Relaxed structures: Ni(001) on Ga2O3(100) (β-gallia structure)

The metal film is strained to fit the substrate, and the learned potential PET-MAD placed it. DFT then relaxed the substrate's upper half and the film's two nearest planes, with the rest of the film rigid.

The substrate's slab alone (40 Ga and 60 O atoms), relaxed in r2SCAN+rVV10:
100
Lattice="-6.0645 5.7942 0 -9.0968 -5.7942 0 0 0 28.4309" pbc="T T F"
O -12.127 -2.681 5.521
O -9.095 -2.681 5.521
O -6.063 -2.681 5.521
O -12.13 -0.172 5.5
O -9.098 -0.172 5.5
O -6.066 -0.172 5.5
O -3.034 -0.172 5.5
O -9.095 3.113 5.521
O -6.063 3.113 5.521
O -6.066 5.622 5.5
Ga -13.646 -1.424 5.765
Ga -10.614 -1.424 5.765
Ga -7.582 -1.424 5.765
Ga -4.549 -1.424 5.765
Ga -7.582 4.371 5.765
Ga -9.096 -4.329 6.404
Ga -12.128 1.465 6.404
Ga -9.096 1.465 6.404
Ga -6.063 1.465 6.404
Ga -3.031 1.465 6.404
O -10.612 -4.338 7.475
O -7.58 -4.338 7.475
O -10.612 1.456 7.475
O -7.58 1.456 7.475
O -4.548 1.456 7.475
O -13.644 -1.391 7.658
O -10.612 -1.391 7.658
O -7.58 -1.391 7.658
O -4.548 -1.391 7.658
O -7.58 4.403 7.658
Ga -12.128 -1.428 8.669
Ga -9.096 -1.428 8.669
Ga -6.064 -1.428 8.669
Ga -3.032 -1.428 8.669
Ga -6.064 4.366 8.669
Ga -10.613 -4.239 9.451
Ga -7.581 -4.239 9.451
O -9.097 -3.031 9.529
O -6.064 -3.031 9.529
Ga -10.613 1.556 9.451
Ga -7.581 1.556 9.451
Ga -4.548 1.556 9.451
O -9.097 2.764 9.529
O -6.064 2.764 9.529
O -3.032 2.764 9.529
O -9.097 -5.636 9.618
O -12.129 0.158 9.618
O -9.097 0.158 9.618
O -6.064 0.158 9.618
O -3.032 0.158 9.618
O -7.582 -4.464 11.445
O -10.614 1.33 11.445
O -7.582 1.33 11.445
O -4.55 1.33 11.445
O -1.517 1.33 11.445
O -13.647 -1.247 11.51
O -10.615 -1.247 11.51
O -7.582 -1.247 11.51
O -4.55 -1.247 11.51
O -7.582 4.547 11.51
Ga -12.131 -0.046 11.637
Ga -9.099 -0.046 11.637
Ga -6.066 -0.046 11.637
Ga -3.034 -0.046 11.637
Ga -6.066 5.748 11.637
Ga -10.614 -2.856 12.362
Ga -7.582 -2.856 12.362
Ga -4.55 -2.856 12.362
Ga -7.582 2.939 12.362
Ga -4.55 2.939 12.362
O -12.13 -2.892 13.379
O -9.098 -2.892 13.379
O -6.066 -2.892 13.379
O -9.098 2.902 13.379
O -6.066 2.902 13.379
O -9.1 -5.75 13.585
O -12.132 0.045 13.585
O -9.1 0.045 13.585
O -6.067 0.045 13.585
O -3.035 0.045 13.585
Ga -13.648 0.032 14.648
Ga -10.616 0.032 14.648
Ga -7.584 0.032 14.648
Ga -4.551 0.032 14.648
Ga -1.519 0.032 14.648
Ga -12.132 -2.872 15.269
Ga -9.099 -2.872 15.269
Ga -6.067 -2.872 15.269
Ga -9.099 2.922 15.269
Ga -6.067 2.922 15.269
O -10.615 -4.123 15.533
O -7.583 -4.123 15.533
O -10.615 -1.617 15.514
O -7.583 -1.617 15.514
O -4.551 -1.617 15.514
O -10.615 1.672 15.533
O -7.583 1.672 15.533
O -4.551 1.672 15.533
O -7.583 4.178 15.514
O -4.551 4.178 15.514

The strained film alone (60 Ni atoms), relaxed in r2SCAN+rVV10:
60
Lattice="-6.0645 5.7942 0 -9.0968 -5.7942 0 0 0 28.4309" pbc="T T F"
Ni -9.814 -4.346 17.725
Ni -6.782 -2.415 17.725
Ni -9.207 -2.028 17.725
Ni -11.633 -1.642 17.725
Ni -3.749 -0.483 17.725
Ni -6.175 -0.097 17.725
Ni -8.601 0.289 17.725
Ni -11.027 0.676 17.725
Ni -13.453 1.062 17.725
Ni -3.143 1.835 17.725
Ni -5.569 2.221 17.725
Ni -7.994 2.607 17.725
Ni -10.42 2.993 17.725
Ni -4.962 4.538 17.725
Ni -7.388 4.925 17.725
Ni -8.298 -3.381 19.438
Ni -10.724 -2.994 19.438
Ni -5.266 -1.449 19.438
Ni -7.691 -1.063 19.438
Ni -10.117 -0.677 19.438
Ni -12.543 -0.29 19.438
Ni -14.969 0.096 19.438
Ni -2.233 0.482 19.438
Ni -4.659 0.869 19.438
Ni -7.085 1.255 19.438
Ni -9.511 1.641 19.438
Ni -11.937 2.027 19.438
Ni -4.053 3.186 19.438
Ni -6.479 3.573 19.438
Ni -8.904 3.959 19.438
Ni -9.815 -4.347 21.24
Ni -6.783 -2.416 21.24
Ni -9.209 -2.03 21.24
Ni -11.635 -1.643 21.24
Ni -3.751 -0.484 21.24
Ni -6.177 -0.098 21.24
Ni -8.602 0.288 21.24
Ni -11.028 0.674 21.24
Ni -13.454 1.061 21.24
Ni -3.144 1.833 21.24
Ni -5.57 2.22 21.24
Ni -7.996 2.606 21.24
Ni -10.422 2.992 21.24
Ni -4.964 4.537 21.24
Ni -7.389 4.923 21.24
Ni -8.299 -3.382 22.974
Ni -10.725 -2.995 22.974
Ni -5.267 -1.45 22.974
Ni -7.693 -1.064 22.974
Ni -10.118 -0.678 22.974
Ni -12.544 -0.291 22.974
Ni -14.97 0.095 22.974
Ni -2.235 0.481 22.974
Ni -4.66 0.867 22.974
Ni -7.086 1.254 22.974
Ni -9.512 1.64 22.974
Ni -11.938 2.026 22.974
Ni -4.054 3.185 22.974
Ni -6.48 3.571 22.974
Ni -8.906 3.958 22.974
